Relaxed point defects in Sc3InN (Pm-3m)

Each is one defect in a periodic cell, named by the atoms that it adds and removes. Nearby atoms may have rearranged, and its site needn't be the most stable one. Unless it was free, the lattice is the bulk crystal's, which may come from another functional.

One interstitial He atom (HeIn10N10Sc30), relaxed in r2SCAN with the lattice free:
51
Lattice="0 -8.9393 0 -8.9273 13.409 -4.4602 4.4674 -13.409 -8.9279" pbc="T T T"
N -2.25 -11.166 -11.212
Sc -2.241 -8.93 -11.194
Sc -4.489 -6.696 -11.221
N -2.257 -6.696 -11.222
Sc -2.241 -4.462 -11.194
Sc -4.48 -2.226 -11.21
Sc 2.259 -15.635 -8.982
In 0.024 -13.291 -9.019
Sc 2.247 -11.165 -8.986
In 0.023 -9.039 -9.019
Sc -2.389 -6.696 -8.989
In -4.495 -4.454 -8.975
Sc -2.26 -2.226 -8.977
In -4.495 0.001 -8.975
He -0.633 -6.695 -8.368
Sc 2.2 -13.402 -6.758
Sc 2.2 -8.929 -6.758
N 2.227 -15.635 -6.741
Sc -0.017 -11.166 -6.742
N 2.218 -11.166 -6.748
N -2.275 -6.696 -6.722
Sc -2.255 -4.456 -6.74
Sc -4.48 -2.226 -6.735
N -2.251 -2.226 -6.744
Sc -6.715 0.01 -6.743
Sc -2.255 0.004 -6.74
N -6.718 2.243 -6.745
Sc -4.495 2.243 -6.723
Sc -6.715 4.477 -6.743
N -6.713 6.713 -6.742
Sc -0.003 -6.696 -6.615
Sc 2.237 -15.635 -4.512
Sc 2.224 -11.166 -4.518
In -0.017 -8.941 -4.504
Sc -2.262 -6.696 -4.507
In -0.017 -4.451 -4.504
Sc -2.251 -2.226 -4.516
In -4.487 0.007 -4.515
Sc -6.723 2.243 -4.509
In -4.487 4.48 -4.515
Sc -6.722 6.713 -4.512
Sc -0.014 -6.696 -2.293
Sc -2.254 -4.46 -2.278
Sc -4.479 -2.226 -2.324
N -2.242 -2.226 -2.293
Sc -0.017 -2.226 -2.286
Sc -2.254 0.007 -2.278
Sc -4.479 2.244 -2.314
N -2.236 2.244 -2.291
In -0.012 -8.929 -0.053
In -0.012 -4.463 -0.053

One interstitial C atom (CIn16N16Sc48), relaxed in r2SCAN with the lattice free:
81
Lattice="-8.926 -8.9162 0 0 8.9162 8.926 17.852 17.8323 -17.852" pbc="T T T"
Sc 11.18 13.39 -15.596
Sc 13.39 15.612 -15.608
N 15.618 15.611 -15.614
Sc 15.601 17.834 -15.596
Sc 6.686 6.696 -13.386
In 8.927 8.923 -13.379
Sc 11.164 11.154 -13.38
In 13.39 13.384 -13.386
Sc 11.169 15.612 -13.386
N 6.692 6.696 -11.158
Sc 6.697 8.924 -11.153
N 6.698 11.154 -11.153
N 11.157 11.154 -11.153
Sc 11.157 13.384 -11.153
N 11.162 15.611 -11.158
Sc 13.39 15.612 -11.164
Sc 11.18 17.834 -11.175
Sc 8.927 11.154 -11.145
Sc 2.223 2.237 -8.923
In 4.458 4.468 -8.923
Sc 6.692 6.688 -8.923
In 4.471 8.923 -8.923
In 8.927 8.923 -8.923
Sc 6.705 11.154 -8.923
In 8.927 13.385 -8.923
Sc 11.163 15.62 -8.923
In 8.927 17.712 -8.923
N 2.231 2.237 -6.693
Sc 2.231 4.467 -6.693
N 2.236 6.695 -6.688
Sc 4.464 6.696 -6.682
N 6.692 6.696 -6.688
Sc 6.697 8.924 -6.693
Sc 4.471 11.154 -6.686
N 6.698 11.154 -6.693
Sc 8.927 11.154 -6.701
Sc 6.697 13.384 -6.693
Sc 8.927 15.62 -6.687
Sc 11.18 17.834 -6.67
N 11.182 20.07 -6.668
Sc -2.24 -2.221 -4.46
In 0.001 0.006 -4.467
Sc 2.238 2.237 -4.466
In 4.464 4.468 -4.46
Sc 2.243 6.696 -4.46
In 4.464 8.923 -4.46
Sc 6.691 11.154 -4.466
In 8.927 13.385 -4.467
N 6.673 11.154 -2.251
N -2.234 -2.222 -2.232
Sc -2.251 0.001 -2.249
Sc 0.001 2.237 -2.174
Sc 2.254 4.474 -2.249
Sc 0.001 6.688 -2.233
N 2.236 6.696 -2.232
Sc 4.464 6.696 -2.238
Sc 2.231 8.924 -2.227
Sc 4.458 11.154 -2.233
Sc 6.675 13.39 -2.249
Sc -6.747 -6.679 0.003
In -4.455 -4.448 0.003
Sc -2.234 -2.213 0.003
Sc -2.176 2.237 0.003
C 0.001 2.237 0.003
In 0.001 4.596 0.003
Sc 2.237 6.688 0.003
In 4.458 8.923 0.003
N -6.69 -2.22 2.238
Sc 0.001 2.237 2.18
Sc 0.001 6.688 2.239
Sc 2.231 8.924 2.233
Sc 4.458 11.154 2.24
N -2.253 2.237 2.258
Sc -2.251 4.474 2.256
In -8.925 -4.448 4.473
In -4.462 0.007 4.466
Sc -2.235 2.237 4.472
N -6.67 2.237 6.675
Sc -4.455 2.237 6.693
Sc -2.229 4.467 6.699
Sc 0.001 6.704 6.693

One interstitial Li atom (In16LiN16Sc48), relaxed in r2SCAN with the lattice free:
81
Lattice="-8.9337 -8.9307 0 0 8.9307 8.9337 17.8674 17.8615 -17.8674" pbc="T T T"
Sc 15.621 15.616 -17.864
N 6.706 6.706 -15.628
Sc 13.409 15.637 -15.628
Sc 8.942 11.172 -15.415
In 4.476 4.481 -13.397
Sc 6.706 6.706 -13.397
Sc 11.179 15.637 -13.397
In 13.409 17.863 -13.397
N 2.237 2.241 -11.158
Sc 4.476 6.706 -11.167
N 6.706 6.707 -11.167
Sc 6.712 8.937 -11.161
N 6.715 11.172 -11.158
Sc 8.942 11.172 -11.18
Sc 11.173 13.407 -11.161
Sc 8.942 15.616 -11.186
N 11.179 15.637 -11.167
Sc 15.645 22.338 -11.161
In 0.009 0.019 -8.931
In 4.459 4.495 -8.931
Sc 6.687 6.727 -8.931
In 4.493 8.918 -8.931
Sc 6.693 11.172 -8.931
In 8.942 13.393 -8.931
Sc 11.198 15.616 -8.931
In 8.942 17.711 -8.931
Sc 11.392 20.103 -8.931
N -2.228 -2.224 -6.694
Sc 0.009 2.241 -6.681
N 2.237 2.241 -6.703
Sc 2.239 4.476 -6.7
N 2.245 6.706 -6.694
Sc 4.476 6.706 -6.694
Sc 6.712 8.937 -6.7
Sc 4.486 11.172 -6.682
N 6.715 11.172 -6.703
Sc 6.712 13.407 -6.7
Sc 8.942 15.616 -6.675
Sc 11.158 17.877 -6.715
N 11.205 20.103 -6.668
In -4.458 -4.45 -4.464
Sc -2.228 -2.224 -4.464
Sc 2.245 6.706 -4.464
In 4.476 8.932 -4.464
Sc 6.694 11.172 -4.474
In 8.942 13.425 -4.481
Sc 11.191 20.103 -4.453
In 8.942 17.849 -4.447
Sc 0.009 2.241 -2.446
N 6.68 11.172 -2.259
Sc 8.942 15.658 -2.252
Sc -4.458 -2.224 -2.233
N -2.228 -2.225 -2.233
Sc -2.207 0.016 -2.213
Sc 2.224 4.466 -2.213
N 2.245 6.707 -2.233
Sc 2.239 8.937 -2.228
Sc 4.465 11.172 -2.245
Sc 6.727 13.397 -2.213
In -4.441 -4.436 0.003
Sc -2.44 2.241 0.003
Li 0.009 2.241 0.003
In 0.009 4.632 0.003
Sc 2.264 6.727 0.003
In 4.459 8.918 0.003
Sc 2.258 11.172 0.003
Sc -6.709 -4.464 2.219
N -6.689 -2.224 2.239
Sc -2.207 0.016 2.219
Sc -2.207 4.466 2.219
Sc 2.239 8.937 2.234
Sc -4.469 2.241 2.252
N -2.254 2.241 2.266
Sc 0.009 6.727 2.258
In -8.925 -4.436 4.487
Sc -2.24 2.241 4.481
In 0.009 8.918 4.453
Sc 2.257 11.172 4.459
Sc -6.709 0.016 6.721
N -6.662 2.241 6.674
Sc -4.447 2.241 6.688

One interstitial O atom (In16N16OSc48), relaxed in r2SCAN with the lattice free:
81
Lattice="-8.9491 -8.9051 0 0 8.9051 8.9051 17.8983 17.8102 -17.8102" pbc="T T T"
N 11.182 11.131 -15.587
Sc 13.411 15.581 -15.572
N 15.642 15.587 -15.577
Sc 6.708 6.676 -13.354
In 8.95 8.912 -13.359
Sc 11.182 11.135 -13.363
In 13.414 13.364 -13.354
Sc 4.488 6.673 -11.141
Sc 6.736 8.912 -11.13
N 6.723 11.142 -11.132
Sc 8.953 11.147 -11.137
N 11.182 11.141 -11.132
Sc 11.182 13.372 -11.126
N 11.182 15.597 -11.122
Sc 11.182 17.817 -11.037
Sc 2.233 2.226 -8.902
In 4.465 4.463 -8.902
In 4.724 8.912 -8.902
Sc 6.736 11.14 -8.902
In 8.95 13.369 -8.902
Sc 11.182 15.682 -8.902
O 11.182 17.817 -8.902
Sc 11.182 19.951 -8.902
Sc 11.182 17.817 -6.767
Sc 0.004 2.242 -6.667
N 2.233 2.236 -6.672
Sc 2.233 4.467 -6.678
Sc 4.488 6.673 -6.663
Sc 6.736 8.912 -6.674
N 6.723 11.142 -6.672
Sc 4.488 11.151 -6.663
Sc 6.708 13.364 -6.666
Sc 8.928 15.578 -6.663
N 11.182 15.597 -6.682
Sc 2.233 6.688 -4.458
In 4.465 8.912 -4.454
Sc -2.241 -2.229 -4.449
In 0.001 0.007 -4.445
Sc 2.233 2.23 -4.441
In 4.465 4.459 -4.449
Sc 6.708 11.147 -4.449
In 8.95 13.364 -4.449
N -6.716 -6.679 -2.217
N -2.256 -2.224 -2.227
Sc -2.27 0.007 -2.225
Sc -0.021 2.246 -2.236
Sc 2.233 4.451 -2.221
Sc 0.004 6.676 -2.232
N 2.233 6.682 -2.226
Sc 4.462 6.676 -2.232
Sc 2.233 8.912 -2.216
Sc 4.462 11.147 -2.232
N 6.693 11.142 -2.227
Sc 6.708 13.364 -2.233
N 6.723 15.587 -2.227
In -4.484 -4.45 0.003
Sc -2.27 -2.222 0.003
In -0.257 0.007 0.003
Sc -2.27 2.235 0.003
In 0.001 4.455 0.003
Sc 2.233 6.692 0.003
In 0.014 8.912 0.003
In 4.452 8.912 0.003
Sc 6.736 15.588 0.003
Sc -6.716 -4.454 2.227
Sc -2.27 0.007 2.231
N -2.256 2.237 2.233
Sc -0.021 2.246 2.242
Sc -2.241 4.459 2.239
N -2.226 6.681 2.233
Sc 0.004 6.676 2.238
N 2.233 6.682 2.233
Sc 2.233 8.912 2.222
Sc 4.462 11.147 2.238
Sc -6.716 -2.217 4.464
In -4.484 0.007 4.46
Sc -2.241 2.242 4.456
In 0.001 4.459 4.456
Sc -4.462 2.246 6.669
Sc -2.241 4.459 6.673
Sc -0.021 6.673 6.669

One interstitial B atom (BIn16N16Sc48), relaxed in r2SCAN with the lattice free:
81
Lattice="8.9388 0 8.9107 0 8.9388 8.9107 -17.8777 -17.8777 -17.8214" pbc="T T T"
Sc -15.62 -15.623 -13.361
In -13.403 -13.405 -13.358
Sc -13.403 -15.632 -11.137
N -11.171 -15.637 -11.134
Sc -15.63 -13.405 -11.137
Sc -11.177 -13.405 -11.137
N -15.635 -11.174 -11.134
Sc -13.403 -11.179 -11.137
Sc -11.186 -15.623 -8.913
In -13.403 -13.405 -8.916
Sc -15.62 -11.188 -8.913
Sc -11.164 -11.166 -8.914
Sc -8.934 -15.62 -6.682
Sc -11.179 -13.392 -6.682
Sc -13.39 -11.181 -6.682
N -11.163 -11.166 -6.682
Sc -8.934 -11.164 -6.682
N -6.704 -11.166 -6.682
Sc -15.618 -8.936 -6.682
Sc -11.162 -8.936 -6.682
Sc -6.706 -8.936 -6.682
N -11.163 -6.706 -6.682
Sc -8.934 -6.708 -6.682
N -6.704 -6.706 -6.682
In -8.934 -13.392 -4.444
Sc -11.164 -11.166 -4.45
Sc -6.704 -11.166 -4.45
In -13.39 -8.936 -4.444
In -8.934 -8.936 -4.45
In -4.478 -8.936 -4.444
Sc -11.164 -6.706 -4.45
Sc -6.704 -6.706 -4.45
In -8.934 -4.48 -4.444
In -4.464 -4.467 -4.447
Sc -6.695 -8.936 -2.213
Sc -8.934 -6.697 -2.213
N -6.696 -6.698 -2.224
Sc -4.464 -6.693 -2.226
Sc -6.691 -4.467 -2.226
Sc -2.238 -4.467 -2.226
Sc -4.464 -2.24 -2.226
N -2.233 -2.235 -2.224
In -8.934 -8.936 -0.093
In -4.451 -8.936 -0.009
Sc -6.682 -6.684 -0.002
Sc -2.225 -6.706 -0.003
In -8.934 -4.453 -0.009
In -4.464 -4.467 -0.005
Sc -6.704 -2.227 -0.003
Sc -2.247 -2.249 -0.002
N -6.654 -6.656 2.229
Sc -4.451 -6.691 2.229
Sc -6.688 -4.453 2.229
Sc -2.24 -4.48 2.229
N -2.275 -2.277 2.229
Sc 0.005 -2.252 2.229
Sc -4.478 -2.242 2.229
Sc -2.25 0.003 2.229
B 0.005 0.003 2.229
Sc -2.247 -2.249 4.46
Sc 2.257 -2.249 4.46
Sc -2.247 2.255 4.46
In 0.005 0.003 4.551
N -2.233 -2.235 6.682
Sc 0.005 -2.236 6.671
N 2.243 -2.235 6.682
Sc -2.234 0.003 6.671
Sc 2.244 0.003 6.671
Sc 6.705 0.003 6.697
N -2.233 2.241 6.682
Sc 0.005 2.242 6.671
N 2.243 2.241 6.682
Sc 0.005 6.703 6.697
In 0.005 0.003 8.908
In 4.461 0.003 8.902
Sc 2.235 2.233 8.908
In 0.005 4.459 8.902
Sc 4.461 2.248 11.14
N 6.664 2.283 11.14
Sc 2.25 4.459 11.14
N 2.285 6.662 11.14

One interstitial Co atom (CoIn16N16Sc48), relaxed in r2SCAN with the lattice free:
81
Lattice="-8.9324 -8.9324 0 0 -8.9324 -8.9488 17.8648 -17.8648 -17.8977" pbc="T T T"
N 11.181 -29.016 -24.604
Sc 6.701 -29.031 -22.37
Sc 11.196 -24.535 -22.37
Sc 15.617 -24.519 -22.336
In 13.415 -22.317 -22.349
Sc 8.948 -29.059 -20.2
Sc 6.672 -26.783 -20.2
Sc 11.225 -26.783 -20.2
Sc 8.948 -24.507 -20.2
N 6.707 -29.024 -20.139
N 11.19 -24.542 -20.139
Sc 11.187 -22.323 -20.102
N 11.186 -20.088 -20.115
Sc 13.42 -20.09 -20.102
In 8.948 -26.783 -18.346
In 0.016 -26.783 -17.895
In 4.491 -26.783 -17.89
Sc 2.243 -24.556 -17.887
Sc 6.771 -24.606 -17.88
In 4.482 -22.317 -17.887
In 8.948 -22.326 -17.89
Sc 6.721 -20.078 -17.887
Sc 11.176 -20.078 -17.887
N -2.217 -24.551 -15.655
N 2.249 -24.551 -15.655
Sc 4.476 -24.543 -15.663
Sc 2.256 -22.324 -15.663
Sc 6.709 -22.31 -15.663
Sc 4.489 -20.091 -15.663
N 6.716 -20.084 -15.655
Sc 0.016 -24.549 -15.648
N 6.673 -24.508 -15.625
N 2.292 -20.126 -15.625
Sc 8.948 -20.085 -15.648
Sc 6.715 -17.851 -15.648
Sc 11.182 -17.851 -15.648
Sc -2.248 -20.115 -13.388
Sc 2.28 -20.115 -13.388
In 4.496 -17.851 -13.403
In 8.948 -17.851 -13.447
Sc 2.28 -15.587 -13.388
Sc 6.701 -15.603 -13.421
In 4.482 -13.385 -13.4
In 8.948 -13.398 -13.403
In 0.016 -17.851 -13.345
N -6.675 -20.092 -11.19
Sc -2.234 -17.851 -11.185
Sc 2.266 -17.851 -11.185
N -2.221 -15.614 -11.166
Sc 0.016 -15.601 -11.185
N 2.253 -15.614 -11.166
Sc 4.488 -15.612 -11.154
N 6.707 -15.61 -11.19
Sc 2.255 -13.379 -11.154
Sc 6.71 -13.39 -11.154
Sc 4.477 -11.157 -11.154
N 6.711 -11.156 -11.166
Sc 8.948 -11.169 -11.185
In -4.459 -17.851 -8.941
Sc -6.739 -15.674 -8.932
Sc -2.211 -15.624 -8.938
In -4.45 -13.385 -8.939
In 0.016 -13.376 -8.941
Sc -2.161 -11.095 -8.932
Sc 2.193 -11.095 -8.932
Co 0.016 -8.918 -7.042
N -6.641 -15.575 -6.676
Sc -4.443 -15.611 -6.714
Sc -6.677 -13.378 -6.714
Sc -2.224 -13.391 -6.714
Sc -4.457 -11.158 -6.714
N -2.259 -11.194 -6.676
Sc 0.016 -11.211 -6.605
Sc -2.277 -8.918 -6.605
Sc 2.309 -8.918 -6.605
Sc 0.016 -6.626 -6.605
In -8.916 -13.371 -4.454
Sc -6.668 -11.166 -4.472
In -4.464 -8.918 -4.454
Sc -4.456 -6.68 -2.205
Sc -2.223 -4.447 -2.205

One interstitial F atom (FIn16N16Sc48), relaxed in r2SCAN with the lattice free:
81
Lattice="8.9043 8.9625 0 8.9043 0 8.9043 17.8087 17.925 -17.8087" pbc="T T T"
Sc 22.253 20.174 -15.584
Sc 24.478 22.404 -15.577
N 24.483 24.634 -15.582
In 22.262 17.938 -13.361
Sc 24.486 20.174 -13.352
In 26.714 22.41 -13.353
Sc 17.81 15.738 -11.151
Sc 15.589 13.471 -11.129
N 20.041 15.714 -11.139
Sc 20.046 17.944 -11.144
Sc 22.271 20.174 -11.137
N 24.5 20.174 -11.123
Sc 26.714 20.174 -11.124
Sc 28.935 22.433 -11.129
In 13.366 13.447 -8.909
In 17.81 13.754 -8.909
Sc 20.053 15.738 -8.909
In 22.27 17.939 -8.909
Sc 24.499 20.174 -8.909
F 26.714 20.174 -8.909
Sc 28.929 20.174 -8.909
In 31.159 22.41 -8.909
Sc 11.142 8.981 -6.673
Sc 13.367 11.212 -6.68
Sc 15.589 13.471 -6.688
Sc 20.031 13.471 -6.688
Sc 17.81 15.738 -6.666
N 20.041 15.714 -6.678
Sc 22.262 15.693 -6.672
Sc 24.494 17.915 -6.688
N 24.5 20.174 -6.695
Sc 26.714 20.174 -6.693
N 28.928 20.174 -6.695
In 13.358 8.976 -4.456
Sc 15.581 11.212 -4.465
In 17.81 13.447 -4.464
In 22.262 13.447 -4.456
Sc 20.047 15.693 -4.456
Sc 24.478 15.693 -4.456
In 26.714 17.939 -4.464
Sc 28.943 20.174 -4.465
N 6.675 6.709 -2.235
Sc 8.906 6.685 -2.247
Sc 11.126 8.952 -2.225
Sc 15.574 8.981 -2.24
Sc 13.349 11.212 -2.233
N 15.58 11.212 -2.234
Sc 17.81 11.212 -2.231
N 20.04 11.212 -2.234
Sc 15.574 13.442 -2.24
Sc 20.046 13.442 -2.24
N 20.041 15.672 -2.235
Sc 22.262 15.693 -2.241
N 24.483 15.714 -2.235
Sc 6.663 6.685 -0.004
Sc 11.149 6.685 -0.004
In 8.906 8.669 -0.004
In 13.35 8.976 -0.004
In 17.81 8.997 -0.004
Sc 15.583 11.212 -0.004
Sc 20.037 11.212 -0.004
In 17.81 13.426 -0.004
Sc 24.472 15.738 -0.004
N 6.676 2.249 2.226
Sc 8.906 6.685 2.239
N 11.137 6.709 2.227
Sc 13.358 6.73 2.233
N 15.579 6.751 2.227
Sc 11.126 8.952 2.217
Sc 15.574 8.981 2.232
Sc 17.81 11.212 2.223
N 20.04 11.212 2.226
Sc 20.046 13.442 2.232
In 13.358 4.485 4.448
Sc 11.143 6.73 4.448
Sc 15.573 6.73 4.448
In 17.81 8.976 4.456
Sc 20.039 11.212 4.457
N 11.12 2.249 6.686
Sc 13.358 6.73 6.663
Sc 15.589 8.952 6.679
